Relaxed structures from a DFT study of the reaction Si-CH3 + H2 → Si-H + CH4 of one molecule with one Si-CH3 bond in hydrogenated amorphous silicon carbide (SiC:H) with 42% H (modelled as Si40C44H60)

They can include metastable forms, forms that only their symmetry keeps from distorting, and reference structures, such as a clean host or a free molecule. Many lattices were held, and may come from another functional. Learned potentials proposed many of the starting structures, and made any amorphous part.

A cell of the film with the gas or its products, at a minimum along the reaction's path (44 C, 62 H and 40 Si atoms), relaxed in r2SCAN+rVV10:
146
Lattice="11.2553 -0.079 0.1815 -0.0796 11.4437 -0.0946 0.1815 -0.0948 11.2771" pbc="T T T"
C 0.79 2.927 0.008
Si 0.462 6.708 -0.002
H 6.101 7.714 0.088
H 6.784 2.022 0.244
H 6.78 4.487 0.223
C 2.061 5.795 0.283
H 9.645 5.502 0.538
C 1.728 0.045 0.576
H 1.819 8.804 0.644
H 5.262 3.693 0.698
Si 7.955 1.417 0.926
H 3.214 3.43 0.916
H 2.784 6.361 0.88
C 9.341 2.737 0.972
Si 1.903 4.104 0.968
C 5.966 4.484 0.951
H 5.449 5.446 0.95
H 4.385 9.88 0.972
H 4.53 1.651 1.167
Si 8.919 7.912 1.176
Si 11.057 11.186 1.176
Si 11 1.982 1.513
H 8.934 3.584 1.541
C 10.786 7.569 1.531
C 8.1 9.595 1.615
H 0.063 8.539 1.691
H 7.039 9.329 1.746
H 6.375 4.298 1.945
H 8.21 5.592 1.863
H 6.918 6.761 2.14
Si 2.412 0.707 2.215
C 4.24 1.375 2.188
C 8.001 6.621 2.169
H 10.772 6.887 2.396
H 5.431 10.315 2.456
C 7.445 0.889 2.722
C 0.884 1.819 2.783
H 3.998 4.138 2.789
C 1.466 4.589 2.754
H 0.408 4.913 2.751
Si 5.582 0.285 2.994
H 2.057 5.475 3.01
C 10.486 10.745 2.961
Si 8.545 10.822 3.008
H 8.311 6.713 3.216
Si 4.323 2.831 3.399
H 8.599 3.357 3.476
H 2.154 10.032 3.715
C 2.065 11.123 3.718
H 9.769 8.098 3.811
Si 7.584 2.356 3.898
Si 1.464 3.129 3.892
Si 0.411 0.465 3.97
C 5.904 3.059 4.319
H 6.103 5.829 4.32
Si 10.212 9.413 4.322
H 7.012 8.158 4.606
C 3.026 2.395 4.673
C 5.074 0.259 4.827
C 8.685 10.342 4.844
Si 3.199 0.52 5.088
H 9.831 4.64 5.121
H 3.329 5.343 5.076
H 5.26 10.715 5.116
Si 5.767 4.698 5.225
H 0.929 8.544 5.364
Si 7.658 9.021 5.635
Si 5.908 1.722 5.678
C 7.854 1.796 5.672
Si 0.136 3.032 5.734
H 10.292 6.591 5.78
C 11.25 8.971 5.826
C 11.012 1.022 5.9
C 3.981 4.912 5.851
Si 9.147 0.433 6.066
C 9.925 4.1 6.071
H 0.265 9.949 6.207
Si 3.285 3.22 6.302
H 4.464 8.252 6.521
Si 8.301 3.383 6.614
H 6.27 10.902 6.627
H 4.022 5.65 6.657
C 6.848 4.684 6.766
H 10.188 4.852 6.821
Si 10.257 7.655 6.815
C 6.609 9.894 6.813
C 2.622 0.205 6.914
H 2.559 8.95 6.873
C 4.851 2.287 7.139
C 1.521 3.017 7.078
C 8.452 8.043 7.1
Si 1.075 1.163 7.245
H 2.843 7.194 7.475
Si 5.292 8.935 7.548
Si 7.351 6.435 7.691
H 0.214 6.058 7.845
Si 2.682 10.046 7.848
C 8.809 -0.012 7.864
Si 4.027 0.817 8.039
H 8.626 2.848 7.96
H 1.306 3.553 8.012
Si 5.811 3.641 8.062
Si 7.922 9.786 8.095
H 7.955 0.627 8.155
H 2.393 5.755 8.308
C 11.009 6.921 8.388
H 10.51 9.721 8.412
C 4.447 10.43 8.388
H 9.619 0.291 8.518
C 2.757 6.779 8.486
H 8.505 4.436 8.64
C 5.971 7.454 8.609
H 3.644 4.293 8.915
C 0.534 0.797 9.031
H 6.75 2.961 8.996
C 8.274 5.441 8.986
H 3.131 2.636 9.216
C 4.66 4.621 9.153
Si 4.486 6.478 9.248
Si 1.238 7.661 9.228
C 1.639 9.516 9.341
H 10.881 1.304 9.395
H 10.215 3.04 9.484
Si 11.302 10.393 9.476
C 3.363 1.64 9.609
Si 9.719 6.299 9.67
H 7.619 5.309 9.861
C 7.222 9.873 9.905
Si 5.411 10.531 9.996
H 9.308 8.525 10.118
H 4.846 4.251 10.166
Si 7.04 8.039 10.161
H 4.174 1.812 10.325
H 5.632 0.504 10.489
Si 1.743 1.316 10.462
H 2.657 5.617 10.556
C 8.835 7.65 10.562
H 4.426 6.796 10.686
Si 10.606 3.462 10.856
C 10.548 5.292 10.995
H 4.478 8.541 11.035
Si 2.477 9.813 11.042
C 10.335 10.252 11.052
C 4.327 9.617 11.192
H 10.523 9.192 11.257
Si 8.454 10.537 11.275

A cell of the film after the reaction, with the volatile product taken out (43 C, 58 H and 40 Si atoms), relaxed in r2SCAN+rVV10:
141
Lattice="11.2553 -0.079 0.1815 -0.0796 11.4437 -0.0946 0.1815 -0.0948 11.2771" pbc="T T T"
C 0.796 2.937 0.012
Si 0.441 6.718 0.006
H 6.125 7.704 0.078
H 6.758 2.127 0.318
C 2.046 5.829 0.314
H 9.63 5.501 0.542
C 1.722 0.048 0.57
H 1.809 8.809 0.652
Si 7.937 1.45 0.939
H 3.253 3.483 0.867
H 2.747 6.389 0.942
C 9.343 2.748 0.981
Si 1.921 4.119 0.959
H 4.376 9.941 0.976
Si 8.875 7.904 1.137
H 4.532 1.67 1.164
Si 11.049 11.194 1.171
H 7.625 5.717 1.274
Si 11 1.991 1.516
H 8.941 3.603 1.543
C 10.737 7.57 1.526
C 8.078 9.597 1.604
H -0.003 8.546 1.696
H 7.014 9.348 1.736
C 7.876 6.532 1.966
Si 2.41 0.712 2.21
C 4.241 1.386 2.183
H 6.929 6.912 2.361
H 10.723 6.883 2.386
H 5.424 10.322 2.474
C 7.443 0.893 2.73
H 4.056 4.151 2.744
H 0.437 4.923 2.737
C 0.882 1.818 2.783
C 1.49 4.585 2.752
H 8.425 6.098 2.809
Si 5.578 0.295 3
H 2.089 5.461 3.019
C 10.478 10.74 2.954
Si 8.536 10.82 3.003
Si 4.337 2.846 3.389
H 8.62 3.342 3.489
H 2.162 10.038 3.716
C 2.064 11.129 3.713
H 9.713 8.093 3.795
Si 7.589 2.358 3.908
Si 1.466 3.128 3.888
Si 0.404 0.461 3.965
C 5.911 3.069 4.321
Si 10.193 9.4 4.309
H 6.12 5.843 4.353
H 7.019 8.141 4.6
C 3.033 2.413 4.665
C 5.069 0.274 4.833
C 8.676 10.338 4.841
Si 3.195 0.532 5.083
H 9.83 4.641 5.101
H 3.339 5.383 5.113
H 5.254 10.729 5.12
Si 5.776 4.702 5.24
H 0.916 8.523 5.341
Si 7.654 9.009 5.633
Si 5.902 1.738 5.686
C 7.849 1.798 5.684
Si 0.131 3.029 5.723
H 10.267 6.585 5.773
C 11.24 8.953 5.807
C 11.005 1.02 5.894
C 3.99 4.921 5.87
Si 9.141 0.429 6.064
C 9.924 4.103 6.051
H 0.261 9.935 6.18
Si 3.279 3.232 6.302
H 4.448 8.246 6.526
Si 8.311 3.385 6.62
H 6.264 10.893 6.614
H 4.054 5.636 6.693
C 6.852 4.677 6.785
H 10.193 4.854 6.8
Si 10.25 7.646 6.809
C 6.601 9.886 6.805
C 2.613 0.201 6.906
H 2.548 8.925 6.886
C 4.828 2.307 7.146
C 1.512 3.017 7.07
C 8.447 8.038 7.108
Si 1.067 1.161 7.24
H 2.843 7.068 7.484
Si 5.282 8.932 7.546
Si 7.342 6.428 7.708
H 0.218 6.041 7.823
Si 2.675 10.038 7.844
C 8.807 -0.017 7.861
Si 4.015 0.818 8.032
H 8.679 2.858 7.957
H 1.293 3.554 8.002
Si 5.827 3.622 8.089
Si 7.913 9.786 8.089
H 7.959 0.626 8.157
H 2.406 5.667 8.396
C 11.015 6.9 8.374
H 10.514 9.714 8.406
C 4.438 10.433 8.381
H 9.62 0.277 8.513
C 2.765 6.703 8.516
C 5.961 7.46 8.61
H 8.463 4.42 8.687
H 6.79 2.847 8.921
C 0.531 0.791 9.029
C 8.253 5.434 9.02
H 3.069 2.624 9.151
Si 1.241 7.637 9.226
Si 4.503 6.471 9.287
C 1.637 9.499 9.341
H 10.873 1.291 9.396
C 4.877 4.639 9.352
H 10.223 3.041 9.49
Si 11.3 10.385 9.475
C 3.343 1.654 9.589
H 3.922 4.15 9.564
Si 9.72 6.296 9.66
H 7.627 5.328 9.92
C 7.208 9.887 9.899
Si 5.4 10.546 9.99
Si 7.041 8.051 10.144
H 9.319 8.546 10.066
H 4.154 1.879 10.289
H 5.453 4.494 10.279
H 5.62 0.525 10.469
Si 1.736 1.32 10.461
C 8.844 7.676 10.516
H 2.668 5.691 10.598
H 4.404 6.856 10.706
Si 10.608 3.467 10.861
C 10.537 5.297 11
Si 2.472 9.813 11.043
C 10.32 10.267 11.048
H 4.497 8.565 11.076
C 4.324 9.642 11.201
H 10.491 9.207 11.265
Si 8.435 10.556 11.268

A cell of the film after the reaction, with the volatile product taken out (43 C, 58 H and 40 Si atoms), relaxed in r2SCAN+rVV10:
141
Lattice="11.2553 -0.079 0.1815 -0.0796 11.4437 -0.0946 0.1815 -0.0948 11.2771" pbc="T T T"
C 0.796 2.936 0.013
Si 0.442 6.718 0.006
H 6.123 7.702 0.077
H 6.759 2.128 0.319
C 2.046 5.828 0.314
H 9.629 5.502 0.544
C 1.721 0.047 0.571
H 1.816 8.806 0.651
Si 7.937 1.45 0.94
H 3.253 3.48 0.871
H 2.747 6.388 0.942
C 9.343 2.749 0.985
Si 1.921 4.118 0.96
H 4.377 9.958 0.976
Si 8.877 7.906 1.139
H 4.531 1.666 1.166
Si 11.049 11.193 1.171
H 7.643 5.711 1.3
Si 11 1.99 1.517
C 10.741 7.574 1.526
H 8.944 3.602 1.551
C 8.079 9.599 1.602
H 0.001 8.551 1.69
H 7.014 9.349 1.732
C 7.876 6.543 1.977
Si 2.409 0.71 2.211
C 4.24 1.383 2.184
H 6.92 6.927 2.345
H 10.73 6.891 2.389
H 5.425 10.319 2.478
C 7.443 0.892 2.731
H 4.054 4.15 2.747
H 0.437 4.922 2.738
C 0.882 1.816 2.783
C 1.489 4.583 2.753
H 8.41 6.131 2.842
Si 5.578 0.294 3.002
H 2.089 5.46 3.019
C 10.476 10.739 2.954
Si 8.535 10.819 3.003
Si 4.336 2.844 3.39
H 8.617 3.342 3.491
H 2.162 10.036 3.718
C 2.063 11.127 3.714
H 9.713 8.09 3.796
Si 7.587 2.357 3.909
Si 1.466 3.127 3.888
Si 0.404 0.459 3.965
C 5.91 3.068 4.323
Si 10.193 9.399 4.308
H 6.12 5.841 4.351
H 7.023 8.139 4.597
C 3.032 2.411 4.665
C 5.068 0.273 4.834
C 8.676 10.336 4.841
Si 3.194 0.531 5.084
H 9.826 4.637 5.096
H 3.337 5.381 5.111
H 5.252 10.729 5.121
Si 5.775 4.701 5.24
H 0.917 8.524 5.343
Si 7.654 9.007 5.631
Si 5.901 1.737 5.687
C 7.848 1.796 5.685
Si 0.129 3.029 5.723
H 10.271 6.583 5.774
C 11.239 8.952 5.807
C 11.004 1.019 5.894
C 3.988 4.92 5.869
C 9.921 4.103 6.048
Si 9.14 0.428 6.064
H 0.258 9.935 6.18
Si 3.278 3.231 6.302
H 4.449 8.247 6.523
Si 8.309 3.385 6.62
H 6.265 10.891 6.612
H 4.051 5.637 6.692
C 6.85 4.676 6.785
H 10.191 4.857 6.794
Si 10.25 7.645 6.81
C 6.601 9.884 6.804
C 2.612 0.201 6.907
H 2.549 8.927 6.884
C 4.828 2.306 7.147
C 1.511 3.017 7.069
C 8.447 8.036 7.107
Si 1.066 1.161 7.24
H 2.843 7.073 7.483
Si 5.282 8.932 7.545
Si 7.341 6.426 7.708
H 0.218 6.041 7.824
Si 2.675 10.038 7.844
C 8.807 -0.02 7.861
Si 4.014 0.817 8.033
H 8.678 2.859 7.957
H 1.292 3.553 8.002
Si 5.825 3.624 8.091
Si 7.913 9.784 8.088
H 7.959 0.624 8.158
H 2.406 5.671 8.392
C 11.014 6.9 8.375
H 10.515 9.713 8.406
C 4.439 10.432 8.379
H 9.621 0.274 8.512
C 2.764 6.707 8.514
C 5.961 7.459 8.609
H 8.458 4.418 8.691
H 6.788 2.853 8.927
C 0.53 0.792 9.029
C 8.25 5.434 9.022
H 3.064 2.621 9.148
Si 1.241 7.638 9.226
C 4.86 4.637 9.347
Si 4.501 6.473 9.286
C 1.638 9.499 9.342
H 10.872 1.291 9.397
H 10.218 3.039 9.495
H 3.891 4.161 9.519
Si 11.301 10.385 9.475
C 3.342 1.654 9.59
Si 9.719 6.295 9.662
H 7.622 5.331 9.921
C 7.208 9.885 9.898
Si 5.403 10.548 9.987
Si 7.041 8.05 10.144
H 9.318 8.545 10.067
H 4.152 1.885 10.288
H 5.406 4.469 10.289
H 5.626 0.529 10.457
Si 1.736 1.319 10.461
C 8.843 7.675 10.517
H 2.669 5.689 10.598
H 4.401 6.861 10.704
Si 10.606 3.467 10.865
C 10.536 5.297 11.003
Si 2.474 9.813 11.043
C 10.32 10.267 11.047
H 4.506 8.574 11.085
C 4.328 9.65 11.203
H 10.492 9.207 11.262
Si 8.435 10.557 11.267

A cell of the film with the gas or its products, at a minimum along the reaction's path (44 C, 62 H and 40 Si atoms), relaxed in r2SCAN+rVV10:
146
Lattice="11.3069 0.6532 0.2007 0.643 11.8084 0.0345 0.1989 0.0314 11.1319" pbc="T T T"
C 1.95 6.959 0.048
C 4.018 2.914 0.43
Si 8.966 5.323 0.376
H 3.073 10.452 0.52
H 3.621 1.92 0.641
H 11.154 6.24 0.567
C 10.347 12.243 0.581
H 1.648 6.168 0.73
Si 9.119 2.211 0.829
C 7.197 2.336 0.803
Si 1.479 8.584 0.921
Si 5.712 5.505 0.969
H 5.431 6.973 0.964
C 10.877 9.34 1.088
Si 6.584 0.644 1.263
C 10.352 6.159 1.311
H 1.569 4.416 1.438
C 7.468 5.19 1.642
H 5.55 10.307 1.691
H 5.236 0.776 1.838
Si 3.985 4.114 1.847
C 8.208 8.312 1.883
Si 10.091 11.004 2.031
H 10.734 5.512 2.106
Si 10.094 7.892 2.068
H 3.033 1.121 2.229
Si 7.53 3.416 2.319
C 2.212 4.543 2.311
C 9.328 2.883 2.557
H 10.116 3.632 2.647
C 8.244 11.482 2.566
H 2.09 5.545 2.72
Si 7.588 6.709 2.707
C 2.17 8.577 2.65
H 2.805 7.703 2.845
H 2.783 9.471 2.814
C 5.64 10.038 2.754
H 5.045 9.128 2.853
Si 7.518 9.798 3.04
H 1.877 3.826 3.069
C 3.464 1.165 3.232
H 0.479 6.296 3.301
H 9.427 2.158 3.366
Si 4.645 2.672 3.482
H 5.366 5.925 3.514
C 6.557 2.56 3.621
H 8.709 6.492 3.671
H 5.439 7.672 3.661
C 6.032 6.767 3.751
C 11.025 7.686 3.806
Si 0.742 8.625 3.834
C 10.924 10.758 3.781
H 2.617 1.367 3.914
Si 4.865 11.364 3.876
H 11.536 11.647 4.026
Si 7.116 0.811 4.091
H 8.106 4.949 4.581
H 3.807 10.657 4.664
H 3.302 5.636 4.777
C 8.066 9.714 4.941
H 0.951 4.293 4.995
C 6.168 11.996 5.021
H 9.312 1.385 5.195
C 4.532 3.262 5.244
H 1.292 8.782 5.206
Si 9.669 10.756 5.246
Si 6.431 3.416 5.278
H 3.708 8.545 5.327
C 8.484 0.692 5.385
H 3.788 7.81 5.426
C 7.509 4.906 5.508
Si 6.638 6.552 5.492
Si 10.429 7.242 5.636
H 1.501 2.805 5.726
Si 3.276 4.512 5.762
C 1.499 3.896 5.861
Si 8.314 8.095 5.869
Si 4.909 1.592 6.101
Si 6.743 10.579 6.072
H 9.512 3.397 6.164
H 2.631 0.807 6.335
H 5.661 9.581 6.333
H 11.516 7.954 6.356
H 5.527 6.61 6.475
C 6.564 2.21 6.667
Si 8.844 4.584 6.78
H 10.956 9.573 7.038
C 10.242 10.399 7.026
H 0.801 11.792 7.042
Si 7.804 0.92 7.136
C 3.411 1.056 7.068
H 3.641 5.141 7.055
C 10.199 5.876 7.096
H 11.138 2.578 7.324
Si 0.45 4.235 7.402
H 2.665 8.062 7.516
H 3.013 1.851 7.708
C 8.379 8.209 7.741
C 7.456 11.218 7.72
H 4.201 11.971 7.709
H 5.478 4.342 7.855
Si 11.08 11.725 8.043
Si 6.442 3.24 8.101
C 11.132 3.223 8.206
H 7.405 7.98 8.185
Si 8.773 9.924 8.162
H 11.531 8.487 8.266
C 8.089 4.072 8.411
H 6.557 6.328 8.355
H 3.22 10.665 8.532
Si 9.685 7.076 8.582
C 2.782 7.969 8.607
C 9.035 1.067 8.713
H 0.578 2.138 8.681
H 2.518 4.369 8.75
C 1.548 4.879 8.847
H 3.843 7.737 8.788
H 4.638 2.225 9.075
Si 9.482 2.981 9.086
C 11.243 7.958 9.189
C 5.702 2.039 9.284
Si 7.326 5.538 9.34
Si 2.397 9.7 9.288
Si 6.516 11.987 9.255
Si 1.645 6.683 9.378
H 5.175 11.356 9.374
C 11.903 10.855 9.457
H 1.068 4.421 9.732
H 5.05 4.96 9.91
C 9.164 9.84 10.002
C 8.653 6.599 10.161
H 0.913 0.836 10.329
Si 10.891 9.434 10.265
Si 9.215 11.707 10.343
C 6.01 4.798 10.425
H 3.645 3.341 10.707
H 6.745 8.608 10.719
Si 0.948 11.323 10.699
C 9.832 3.633 10.842
C 7.402 11.636 10.83
Si 5.964 2.944 10.86
H 10.928 3.739 10.915
Si 8.197 8.396 10.993
H 7.215 10.581 11.031
H 3.255 6.982 11.192
C 2.364 10.122 11.157

A cell of the film with the gas or its products, at a minimum along the reaction's path (44 C, 62 H and 40 Si atoms), relaxed in r2SCAN+rVV10:
146
Lattice="11.3069 0.6532 0.2007 0.643 11.8084 0.0345 0.1989 0.0314 11.1319" pbc="T T T"
Si 9.007 5.261 0.407
C 4.046 2.888 0.459
H 3.119 10.408 0.52
H 3.601 1.906 0.619
H 11.205 6.166 0.588
C 10.382 12.182 0.609
H 1.71 6.113 0.716
C 7.235 2.274 0.825
Si 9.157 2.151 0.855
Si 1.532 8.531 0.924
Si 5.753 5.438 1.014
H 5.465 6.904 1.014
C 10.927 9.277 1.113
Si 6.638 0.577 1.281
C 10.403 6.091 1.334
H 1.62 4.398 1.51
C 7.511 5.126 1.682
H 5.673 10.275 1.67
H 5.315 0.714 1.88
Si 4.029 4.049 1.912
C 8.269 8.239 1.909
H 3.342 0.931 2.057
H 10.783 5.441 2.128
Si 10.151 7.824 2.092
Si 10.147 10.939 2.061
Si 7.562 3.345 2.349
C 2.273 4.541 2.373
C 9.36 2.814 2.588
C 8.305 11.414 2.587
H 10.14 3.571 2.688
H 2.186 5.565 2.736
Si 7.63 6.649 2.744
C 2.224 8.52 2.653
C 5.728 9.963 2.723
H 2.884 7.662 2.838
H 5.127 9.053 2.764
H 2.816 9.428 2.825
C 3.543 1.021 3.125
Si 7.585 9.722 3.054
H 1.917 3.873 3.166
H 0.51 6.209 3.335
H 9.465 2.081 3.389
Si 4.664 2.547 3.515
H 5.387 5.903 3.534
H 2.569 1.217 3.589
C 6.582 2.484 3.651
H 8.74 6.428 3.72
H 5.481 7.648 3.683
C 6.063 6.735 3.778
C 11.071 7.616 3.834
C 10.985 10.678 3.817
Si 0.807 8.543 3.853
Si 4.933 11.251 3.861
Si 7.165 0.732 4.114
H 11.594 11.568 4.066
H 8.076 4.902 4.618
H 3.902 10.479 4.608
H 3.517 5.52 4.846
C 8.117 9.637 4.958
C 6.216 11.892 5.036
H 1.076 4.756 5.128
H 9.357 1.31 5.216
H 1.391 8.677 5.218
C 4.526 3.07 5.314
Si 6.448 3.332 5.31
Si 9.719 10.675 5.275
C 8.535 0.611 5.409
H 0.967 0.805 5.407
H 1.271 3.048 5.391
H 2.67 1.276 5.474
C 7.484 4.855 5.548
Si 6.639 6.513 5.527
Si 10.451 7.18 5.664
C 1.493 4.024 5.836
Si 3.34 4.398 5.819
Si 8.343 8.025 5.898
C 1.895 0.71 5.979
Si 6.793 10.487 6.093
H 2.815 11.469 6.086
Si 5.036 1.45 6.178
H 9.51 3.357 6.165
H 11.535 7.893 6.387
H 5.712 9.486 6.353
H 5.521 6.614 6.5
C 6.66 2.146 6.69
Si 8.845 4.533 6.806
H 1.764 1.121 6.977
H 3.709 4.98 7.131
C 10.201 5.823 7.125
H 10.994 9.509 7.085
C 10.266 10.322 7.063
Si 7.865 0.845 7.165
H 4.16 0.914 7.248
H 11.109 2.547 7.314
H 12.041 12.408 7.309
Si 0.463 4.2 7.416
H 2.693 8.027 7.499
C 7.494 11.153 7.74
C 8.398 8.145 7.772
H 5.528 4.275 7.86
Si 6.485 3.172 8.125
Si 11.074 11.654 8.096
C 11.15 3.177 8.204
H 7.423 7.911 8.212
Si 8.797 9.854 8.195
H 11.544 8.439 8.291
C 8.118 4.013 8.447
H 6.587 6.263 8.387
H 3.225 10.667 8.514
Si 9.708 7.016 8.611
C 2.813 7.937 8.591
H 0.603 2.067 8.654
C 9.05 1.007 8.761
H 2.517 4.296 8.777
H 3.873 7.701 8.769
C 1.562 4.835 8.86
H 4.657 2.174 9.095
Si 9.513 2.926 9.114
C 11.269 7.901 9.211
C 5.722 1.988 9.306
Si 2.429 9.671 9.28
H 5.174 11.326 9.331
Si 6.528 11.934 9.26
Si 7.357 5.478 9.376
Si 1.682 6.642 9.375
C 11.926 10.79 9.486
H 1.065 4.405 9.75
H 5.087 4.911 9.948
C 9.193 9.777 10.037
C 8.687 6.537 10.194
H 0.93 0.781 10.33
Si 10.924 9.371 10.295
Si 9.232 11.645 10.373
C 6.045 4.743 10.463
H 3.702 3.37 10.745
Si 0.977 11.266 10.716
H 6.781 8.54 10.77
C 7.413 11.574 10.844
Si 5.994 2.887 10.886
C 9.874 3.572 10.869
H 10.97 3.679 10.938
Si 8.236 8.33 11.029
H 7.228 10.518 11.042
C 2.204 6.944 11.172
H 3.309 6.94 11.176
C 2.41 10.075 11.158

A cell of the film after the reaction, with the volatile product taken out (43 C, 58 H and 40 Si atoms), relaxed in r2SCAN+rVV10:
141
Lattice="11.3069 0.6532 0.2007 0.643 11.8084 0.0345 0.1989 0.0314 11.1319" pbc="T T T"
Si 8.993 5.304 0.385
C 4.049 2.884 0.453
H 3.106 10.457 0.51
H 11.181 6.221 0.561
C 10.37 12.225 0.584
H 3.659 1.886 0.663
H 1.691 6.163 0.702
Si 9.14 2.19 0.837
C 7.218 2.314 0.806
Si 1.52 8.579 0.904
Si 5.734 5.48 0.982
H 5.445 6.946 0.983
C 10.915 9.323 1.086
Si 6.606 0.62 1.262
C 10.385 6.14 1.312
H 1.61 4.418 1.419
C 7.492 5.171 1.653
H 5.595 10.318 1.699
H 5.265 0.753 1.852
Si 4.013 4.082 1.875
C 8.245 8.292 1.885
Si 10.126 10.982 2.033
H 10.774 5.492 2.104
Si 10.133 7.873 2.068
H 3.048 1.073 2.256
Si 7.548 3.392 2.325
C 2.238 4.529 2.306
C 9.345 2.861 2.566
C 2.212 8.565 2.633
C 8.276 11.459 2.564
H 10.13 3.614 2.656
H 2.122 5.53 2.721
Si 7.614 6.694 2.715
H 2.858 7.697 2.818
H 5.082 9.104 2.815
H 2.816 9.465 2.805
C 5.676 10.017 2.753
Si 7.553 9.774 3.041
H 1.88 3.81 3.051
C 3.483 1.117 3.258
H 0.511 6.264 3.302
H 9.448 2.136 3.375
Si 4.657 2.625 3.511
H 5.381 5.93 3.519
C 6.574 2.535 3.631
H 8.731 6.475 3.682
H 5.468 7.675 3.679
C 6.056 6.763 3.76
C 11.066 7.663 3.806
Si 0.792 8.597 3.827
C 10.967 10.73 3.785
H 2.642 1.315 3.947
Si 4.894 11.319 3.898
H 11.576 11.621 4.03
Si 7.149 0.783 4.093
H 8.109 4.939 4.589
H 3.858 10.594 4.699
H 3.347 5.576 4.801
C 8.107 9.687 4.939
H 0.988 4.163 4.999
C 6.208 11.955 5.03
H 9.349 1.357 5.188
H 1.37 8.736 5.193
Si 9.709 10.728 5.246
C 4.547 3.186 5.29
Si 6.458 3.388 5.29
C 8.523 0.664 5.382
C 7.518 4.892 5.52
Si 6.655 6.543 5.503
Si 10.462 7.221 5.636
H 1.569 2.731 5.82
Si 3.304 4.457 5.792
C 1.536 3.828 5.89
Si 8.348 8.069 5.87
Si 4.994 1.532 6.138
Si 6.786 10.541 6.078
H 9.529 3.38 6.165
H 5.706 9.538 6.333
H 11.539 7.944 6.359
H 5.537 6.624 6.479
C 6.632 2.19 6.672
Si 8.867 4.569 6.785
H 10.999 9.562 7.043
C 10.277 10.38 7.029
H 0.825 11.784 7.044
Si 7.855 0.893 7.138
H 3.989 1.018 7.114
H 3.671 5.087 7.082
C 10.231 5.856 7.095
H 11.161 2.567 7.338
Si 0.478 4.215 7.411
H 2.706 8.074 7.487
C 8.413 8.189 7.743
C 7.495 11.197 7.719
H 5.524 4.327 7.838
Si 11.109 11.712 8.046
Si 6.481 3.223 8.103
C 11.156 3.209 8.222
H 7.439 7.96 8.187
Si 8.808 9.904 8.165
H 11.55 8.481 8.261
C 8.12 4.059 8.421
H 6.584 6.312 8.364
H 3.224 10.719 8.493
Si 9.719 7.057 8.584
C 2.819 7.986 8.58
C 9.063 1.05 8.719
H 0.608 2.124 8.692
H 2.538 4.351 8.765
C 1.577 4.88 8.844
H 3.879 7.752 8.765
H 4.656 2.217 9.06
Si 9.509 2.965 9.097
C 11.274 7.948 9.185
Si 6.527 11.977 9.234
C 5.721 2.031 9.278
Si 2.432 9.722 9.262
H 5.169 11.376 9.293
Si 7.353 5.522 9.35
Si 1.686 6.689 9.357
C 11.93 10.845 9.457
H 1.085 4.449 9.737
H 5.074 4.944 9.916
C 9.192 9.823 10.007
C 8.685 6.58 10.167
H 0.925 0.832 10.33
Si 10.923 9.421 10.265
Si 9.232 11.689 10.343
C 6.032 4.781 10.433
H 3.663 3.313 10.741
H 6.776 8.584 10.728
Si 0.971 11.315 10.697
C 7.408 11.619 10.819
Si 5.986 2.924 10.862
C 9.856 3.614 10.854
H 10.952 3.719 10.927
Si 8.23 8.376 10.998
H 7.226 10.562 11.015
C 2.401 10.123 11.141
C 2.194 6.991 11.157
H 3.299 6.983 11.171
